Relaxed point defects in Sr3Mg4Ge4 (Immm)

Each is one defect in a periodic cell, named by the atoms that it adds and removes. Nearby atoms may have rearranged, and its site needn't be the most stable one. Unless it was free, the lattice is the bulk crystal's, which may come from another functional.

One Sr vacancy (Ge20Mg20Sr14), relaxed in r2SCAN:
54
Lattice="9.3439 7.4189 0 2.336 11.1283 7.6942 -2.336 -11.1283 7.6942" pbc="T T T"
Sr 4.675 3.689 1.855
Mg 2.35 1.465 2.65
Mg 7.013 5.91 2.662
Ge 4.687 -0.005 3.243
Ge 9.329 7.424 3.243
Ge 4.668 7.38 3.349
Ge 2.336 3.741 4.349
Ge 7.008 3.709 4.372
Mg 4.653 9.643 5.01
Mg -0.027 -5.099 5.077
Mg 0.311 -1.972 5.132
Mg 4.299 -1.932 5.149
Mg 4.361 1.972 5.132
Mg 4.699 5.099 5.077
Mg 9.717 9.351 5.149
Mg 9.309 12.519 5.076
Sr 7.008 0.002 5.858
Sr 2.325 7.382 5.864
Sr 7.008 7.417 5.858
Ge 0.012 -8.718 7.684
Ge 0.005 -6.105 7.702
Sr 2.333 -3.703 7.715
Ge -0.061 -1.301 7.729
Ge 4.722 -1.299 7.727
Ge 4.733 1.301 7.729
Sr 2.339 3.703 7.715
Sr 7.008 3.709 7.685
Ge 4.667 6.105 7.702
Ge 4.66 8.718 7.684
Ge 9.293 8.718 7.727
Sr 7.014 11.112 7.659
Ge 9.347 13.523 7.701
Ge 9.341 16.152 7.701
Sr 2.336 0 9.341
Sr 2.333 7.439 9.549
Sr 7.024 -0.042 9.567
Sr 6.991 7.461 9.567
Mg -0.009 -5.188 10.33
Mg 4.653 -2.214 10.345
Mg 4.681 5.188 10.33
Mg 9.363 9.633 10.345
Mg 4.658 9.663 10.344
Mg 0.006 -2.188 10.359
Mg 4.666 2.188 10.359
Mg 9.339 12.637 10.356
Ge 2.34 3.748 11.043
Ge 7.008 3.709 11.069
Ge 4.672 7.387 12.043
Ge 0.009 0.029 12.056
Ge 4.663 -0.029 12.056
Mg 2.355 1.485 12.704
Mg 7.043 6.029 12.77
Sr 4.683 3.746 13.558
Sr 9.338 7.435 15.353

One Mg vacancy (Ge20Mg19Sr15), relaxed in r2SCAN:
54
Lattice="9.3439 7.4189 0 2.336 11.1283 7.6942 -2.336 -11.1283 7.6942" pbc="T T T"
Sr 4.692 3.71 1.816
Mg 2.329 1.525 2.632
Mg 7.05 5.932 2.619
Ge 0.003 -0.05 3.241
Ge 4.657 0.036 3.347
Ge 4.698 7.46 3.293
Ge 7.056 3.701 4.349
Ge 2.458 3.753 4.357
Mg 0.009 -2.181 5.024
Mg 4.706 2.278 5.048
Mg 4.795 5.274 5.019
Mg 4.621 9.641 5.036
Mg 0.038 -5.193 5.055
Mg 4.572 -2.155 5.069
Mg 9.352 12.219 5.162
Sr 2.136 0.333 5.802
Sr 2.302 7.322 5.834
Sr 7.225 7.748 5.784
Sr 7.001 0.028 5.891
Ge -0.016 -8.718 7.689
Ge 0.009 -6.104 7.693
Sr 2.327 -3.686 7.669
Ge -0.005 -1.253 7.694
Ge 4.631 -1.259 7.671
Ge 4.661 1.336 7.696
Sr 2.366 3.731 7.712
Sr 7.036 3.742 7.69
Ge 4.737 6.138 7.654
Ge 4.698 8.725 7.659
Sr 6.999 11.135 7.712
Ge 9.358 13.477 7.706
Ge 9.345 16.113 7.668
Ge 9.346 8.802 7.833
Sr 2.321 0.001 9.531
Sr 2.359 7.438 9.497
Sr 7.007 7.447 9.525
Sr 7.006 -0.011 9.601
Mg 0.045 -5.217 10.336
Mg -0.028 -2.224 10.331
Mg 4.666 -2.191 10.3
Mg 4.71 5.191 10.322
Mg 4.643 9.657 10.321
Mg 9.368 12.622 10.341
Mg 4.65 2.196 10.355
Mg 9.329 9.63 10.41
Ge 2.339 3.74 11.04
Ge 7.014 3.641 11.056
Ge 4.675 7.412 12.031
Ge 4.578 0.011 12.053
Ge 9.296 7.406 12.085
Mg 2.313 1.488 12.729
Mg 7.002 5.92 12.737
Sr 4.716 3.618 13.539
Sr 9.326 7.407 15.371

One Ge vacancy (Ge19Mg20Sr15), relaxed in r2SCAN:
54
Lattice="9.3439 7.4189 0 2.336 11.1283 7.6942 -2.336 -11.1283 7.6942" pbc="T T T"
Sr 4.675 3.72 1.789
Mg 2.319 1.492 2.638
Mg 7.008 5.925 2.653
Ge 4.662 0.003 3.346
Ge 0 -0.009 3.388
Ge 4.686 7.403 3.362
Ge 6.993 3.685 4.338
Ge 2.332 3.718 4.351
Mg 4.71 9.625 5.047
Mg 9.34 9.715 4.957
Mg -0.007 -5.209 5.071
Mg -0.007 -2.302 5.118
Mg 4.652 -2.216 5.058
Mg 4.63 2.216 5.052
Mg 4.702 5.21 5.057
Mg 9.344 12.636 5.08
Sr 2.242 -0.025 5.917
Sr 6.979 0.028 5.924
Sr 2.357 7.441 5.89
Sr 7.091 7.4 5.917
Ge -0.004 -8.769 7.694
Ge -0.019 -6.113 7.694
Sr 2.318 -3.731 7.694
Sr 7.004 -3.692 7.694
Ge -0.006 -1.523 7.694
Ge 4.644 -1.322 7.694
Ge 4.547 1.33 7.694
Sr 7.018 3.696 7.694
Sr 2.36 3.818 7.694
Ge 4.685 6.111 7.694
Ge 4.782 8.76 7.694
Sr 6.984 11.227 7.694
Ge 9.356 13.535 7.694
Ge 9.372 16.193 7.694
Sr 2.242 -0.025 9.471
Sr 6.979 0.028 9.464
Sr 2.357 7.441 9.498
Sr 7.091 7.4 9.472
Mg -0.007 -5.209 10.317
Mg -0.007 -2.302 10.271
Mg 4.652 -2.216 10.33
Mg 4.63 2.216 10.337
Mg 4.702 5.21 10.331
Mg 4.71 9.625 10.341
Mg 9.344 12.636 10.309
Mg 9.34 9.715 10.431
Ge 2.332 3.718 11.037
Ge 6.993 3.685 11.05
Ge 0 -0.009 12
Ge 4.662 0.003 12.043
Ge 4.686 7.403 12.026
Mg 7.008 5.925 12.735
Mg 2.319 1.492 12.75
Sr 4.675 3.72 13.599
